Relaxed surfaces of Ag2Ir2O7 (Fd-3m)

Miller indices refer to the conventional cell with roughly a = 10.2 Å. A slab's termination, or an adsorbate's site, needn't be the most stable one. Unless it was free, the lattice is the bulk crystal's, which may come from another functional.

A (111) slab (8 Ag, 8 Ir and 28 O atoms, net moment 3.2 μB), relaxed in r2SCAN with the first 18 atoms held:
44
Lattice="7.1241 0 0 -3.562 6.1696 0 0 0 24.5794" pbc="T T F"
Ag 1.781 1.028 10.532
Ir 5.343 1.028 10.532
Ag 0 4.113 10.532
Ag 3.562 4.113 10.532
O 1.781 3.085 11.259
O 3.933 0.214 11.563
O 6.753 0.214 11.563
O 5.343 2.656 11.563
O 1.781 0.599 13.017
O -0.371 4.328 13.017
O 3.933 4.328 13.017
Ir 0 0 13.441
Ir 3.562 0 13.441
Ir -1.781 3.085 13.441
Ag 1.781 3.085 13.441
O -0.371 1.842 13.864
O 3.933 1.842 13.864
O 1.781 5.57 13.864
O 3.924 0.209 7.201
O 6.762 0.209 7.201
O 5.343 2.667 7.201
Ir -0.042 2.032 7.621
Ir 3.604 2.032 7.621
Ir 1.781 5.19 7.621
O 1.781 1.451 7.709
O 0.366 3.902 7.709
O 3.196 3.902 7.709
Ag -1.781 5.141 7.754
O -0.319 1.872 9.504
O 3.881 1.872 9.504
O 1.781 5.509 9.504
O -1.781 5.141 9.943
O -1.781 3.541 15.297
O -3.167 5.941 15.297
O -0.395 5.941 15.297
O 1.781 3.085 15.664
Ag -0.008 2.052 16.32
Ag 3.57 2.052 16.32
Ag 1.781 5.151 16.32
Ir -1.781 5.141 16.503
O 5.343 1.028 16.77
O 1.781 0.568 17.317
O -0.398 4.343 17.317
O 3.96 4.343 17.317

A (110) slab (12 Ag, 12 Ir and 42 O atoms, net moment 1.7 μB), relaxed in r2SCAN with the first 32 atoms held:
66
Lattice="7.1241 0 0 0 10.075 0 0 0 25.0861" pbc="T T F"
Ag 0 0 10.762
Ag 3.562 0 10.762
O 5.343 1.259 10.762
O 1.781 1.785 10.762
O 5.343 4.303 10.762
Ir 0 5.037 10.762
Ir 3.562 5.037 10.762
O 1.781 5.772 10.762
O 5.343 8.29 10.762
O 1.781 8.816 10.762
O 0.371 3.778 12.172
O 3.191 3.778 12.172
O 3.933 6.297 12.172
O 6.753 6.297 12.172
Ir 1.781 2.519 12.543
Ag 5.343 2.519 12.543
Ag 1.781 7.556 12.543
Ir 5.343 7.556 12.543
O 0.371 1.259 12.914
O 3.191 1.259 12.914
O 3.933 8.816 12.914
O 6.753 8.816 12.914
Ir 0 0 14.324
Ir 3.562 0 14.324
O 5.343 0.734 14.324
O 1.781 3.253 14.324
O 5.343 3.778 14.324
Ag 0 5.037 14.324
Ag 3.562 5.037 14.324
O 1.781 6.297 14.324
O 5.343 6.822 14.324
O 1.781 9.341 14.324
O 1.781 3.279 7.266
O 5.343 6.796 7.266
Ag 0 5.037 7.384
Ag 3.562 5.037 7.384
O 5.343 3.954 7.463
O 1.781 6.121 7.463
O 0.391 1.34 8.622
O 3.171 1.34 8.622
O 3.953 8.735 8.622
O 6.733 8.735 8.622
Ir 1.781 2.431 8.856
Ir 5.343 7.644 8.856
Ag 5.343 2.538 9.008
Ag 1.781 7.537 9.008
O 0.404 3.766 9.398
O 3.158 3.766 9.398
O 3.966 6.309 9.398
O 6.72 6.309 9.398
O 0.297 1.265 15.701
O 3.265 1.265 15.701
O 3.859 8.81 15.701
O 6.827 8.81 15.701
Ir 1.781 2.379 16.07
Ag 5.343 2.428 16.05
Ag 1.781 7.647 16.05
Ir 5.343 7.696 16.07
O 0.412 3.291 17.04
O 3.15 3.291 17.04
O 3.974 6.784 17.04
O 6.712 6.784 17.04
Ir 0 5.037 17.435
Ir 3.562 5.037 17.435
O 5.343 4.525 17.478
O 1.781 5.55 17.478

A (331) slab (20 Ag, 20 Ir and 70 O atoms, net moment 3.4 μB), relaxed in r2SCAN with the first 46 atoms held:
110
Lattice="7.1241 0 0 3.562 15.5266 0 0 0 27.6903" pbc="T T F"
O 3.933 8.904 11.341
O 6.753 8.904 11.341
O 5.343 0.715 11.823
Ir 0 0 11.991
Ir 3.562 0 11.991
Ag 1.781 7.763 11.991
Ir 5.343 7.763 11.991
O 5.343 14.812 12.16
O 3.933 6.623 12.642
O 6.753 6.623 12.642
O 8.905 12.36 12.737
O 5.343 11.849 12.858
O 0.371 1.549 13.074
O 3.191 1.549 13.074
Ir 1.781 2.86 13.147
Ag 5.343 2.86 13.147
Ag 3.562 10.623 13.147
Ag 7.124 10.623 13.147
O 3.191 4.171 13.219
O 7.495 4.171 13.219
O 8.905 9.398 13.436
O 5.343 8.886 13.556
O 7.495 14.624 13.652
O 10.315 14.624 13.652
O 1.781 6.435 14.134
Ir 3.562 5.72 14.302
Ir 7.124 5.72 14.302
Ag 5.343 13.484 14.302
Ir 8.905 13.484 14.302
O 5.343 5.006 14.471
O 1.781 2.554 15.049
O 3.191 12.343 14.953
O 7.495 12.343 14.953
O 5.343 2.043 15.169
O 3.933 7.269 15.386
O 6.753 7.269 15.386
Ag 3.562 0.817 15.458
Ag 7.124 0.817 15.458
Ir 5.343 8.58 15.458
Ag 8.905 8.58 15.458
O 3.933 9.891 15.531
O 6.753 9.891 15.531
O 5.343 15.118 15.747
O 8.905 14.607 15.868
O 3.191 4.818 15.963
O 7.495 4.818 15.963
O 1.781 4.795 7.705
O 3.974 6.109 7.742
O 6.712 6.109 7.742
Ir 3.565 4.319 7.871
Ir 7.122 4.319 7.871
O 5.343 3.82 7.962
Ir 5.343 7.27 8.399
O 3.147 2.696 8.631
O 7.539 2.696 8.631
O 3.818 8.436 8.556
O 6.868 8.436 8.556
Ag 1.781 7.105 8.694
O 5.343 10.586 9.41
Ir 1.781 1.939 9.724
Ag 5.343 2.089 9.839
Ir 3.604 9.868 9.751
Ir 7.082 9.868 9.751
O 8.905 9.246 10.008
O 5.343 6.665 10.256
O 0.316 0.925 10.351
O 3.246 0.925 10.351
O 3.25 11.58 10.467
O 7.436 11.58 10.467
O 1.781 6.102 10.68
Ag 3.571 4.96 10.907
Ag 7.115 4.96 10.907
Ag 5.343 12.715 10.863
Ir 8.905 12.768 10.882
O 3.229 13.982 10.933
O 7.457 13.982 10.933
O 1.781 3.226 11.134
O 5.343 3.831 11.235
O 5.343 12.157 16.391
Ag 5.343 3.7 16.592
Ir 3.562 11.429 16.592
Ir 7.124 11.429 16.592
Ir 1.781 3.625 16.764
O 8.905 10.689 16.75
O 3.172 2.613 17.235
O 7.514 2.613 17.235
O 5.343 8.258 17.34
O 1.781 7.73 17.505
O 3.157 12.969 17.638
O 7.53 12.969 17.638
Ag 3.573 6.536 17.739
Ag 7.113 6.536 17.739
Ag 5.343 14.254 17.74
O 5.343 5.419 17.799
Ir 8.905 14.396 17.878
O 7.516 15.511 17.865
O 10.294 15.511 17.865
O 1.781 4.814 18.111
O 3.971 10.497 18.215
O 6.715 10.497 18.215
Ag 8.905 9.384 18.874
Ir 5.343 9.317 19.054
O 3.958 8.277 19.517
O 6.729 8.277 19.517
O 5.343 13.211 19.566
O 8.905 13.905 19.614
Ag 3.563 12.176 19.886
Ag 7.123 12.176 19.886
O 8.905 11.104 20.057
O 5.343 10.498 20.421

A (211) slab (20 Ag, 20 Ir and 70 O atoms, net moment 6.7 μB), relaxed in r2SCAN with the first 40 atoms held:
110
Lattice="7.1241 0 0 0 17.4504 0 0 0 24.6827" pbc="T T F"
O 3.933 3.939 10.499
O 6.753 3.939 10.499
O 3.933 17.027 10.499
O 6.753 17.027 10.499
O 1.781 5.393 10.884
O 1.781 9.756 10.884
Ag 1.781 2.908 11.313
Ir 5.343 2.908 11.313
O 5.343 9.452 11.313
Ir 1.781 11.634 11.313
Ag 5.343 11.634 11.313
O 5.343 13.815 11.313
O 1.781 0.424 11.742
O 1.781 13.512 11.742
O 3.933 1.878 12.127
O 6.753 1.878 12.127
O 3.933 6.241 12.127
O 6.753 6.241 12.127
Ir 0 0 12.341
Ir 3.562 0 12.341
Ag 0 8.725 12.341
Ag 3.562 8.725 12.341
O 0.371 11.21 12.556
O 3.191 11.21 12.556
O 0.371 15.572 12.556
O 3.191 15.572 12.556
O 5.343 3.939 12.941
O 5.343 17.027 12.941
O 1.781 3.635 13.37
Ag 1.781 5.817 13.37
Ir 5.343 5.817 13.37
O 1.781 7.998 13.37
Ir 1.781 14.542 13.37
Ag 5.343 14.542 13.37
O 5.343 7.695 13.799
O 5.343 12.057 13.799
O 0.371 0.424 14.183
O 3.191 0.424 14.183
O 0.371 13.512 14.183
O 3.191 13.512 14.183
O 4.093 12.504 7.01
O 6.593 12.504 7.01
O 5.343 3.156 7.429
O 1.781 7.747 7.36
O 1.781 11.916 7.646
Ir 1.781 6.012 7.685
Ag 1.781 14.117 7.804
O 3.952 0.393 8.06
O 6.734 0.393 8.06
Ag 3.608 2.729 8.292
Ag 7.078 2.729 8.292
O 0.238 9.662 8.316
O 3.324 9.662 8.316
Ir 0 11.487 8.316
Ir 3.562 11.487 8.316
O 0.322 5.197 8.359
O 3.241 5.197 8.359
O 5.343 15.577 8.843
O 5.343 11.074 8.973
Ir 5.343 17.369 9.123
Ag 1.781 0.07 9.244
O 1.781 2.208 9.223
Ir 1.781 8.732 9.169
Ag 5.343 8.612 9.289
O 1.781 15.433 9.456
O 5.343 1.815 9.736
O 5.343 6.28 9.676
O 0.364 7.681 9.996
O 3.198 7.681 9.996
O 0.283 12.068 10.059
O 3.279 12.068 10.059
Ir 3.59 5.792 10.284
Ir 7.096 5.792 10.284
Ag 3.596 14.625 10.33
Ag 7.09 14.625 10.33
Ag 3.573 2.846 14.319
Ag 7.113 2.846 14.319
Ir 3.576 11.664 14.439
Ir 7.11 11.664 14.439
O 3.9 9.782 14.618
O 6.787 9.782 14.618
O 3.938 5.267 14.653
O 6.748 5.267 14.653
O 1.781 11.168 15.035
O 1.781 15.488 14.987
O 5.343 2.059 15.127
Ag 1.781 8.819 15.389
Ag 5.343 17.431 15.413
Ir 5.343 8.841 15.496
O 5.343 15.211 15.464
Ir 1.781 17.265 15.544
O 1.781 6.155 15.816
O 3.795 7.812 16.129
O 6.891 7.812 16.129
O 3.925 12.151 16.178
O 6.762 12.151 16.178
O 1.781 1.587 16.314
Ir 3.625 5.965 16.394
Ir 7.061 5.965 16.394
Ag 3.578 14.558 16.405
Ag 7.108 14.558 16.405
O 0.346 16.808 16.576
O 3.216 16.808 16.576
Ir 1.781 3.246 16.876
O 5.343 9.832 16.956
O 5.343 5.814 17.119
O 0.362 4.291 17.287
O 3.2 4.291 17.287
Ag 1.781 11.888 17.308
O 1.781 14.027 17.267
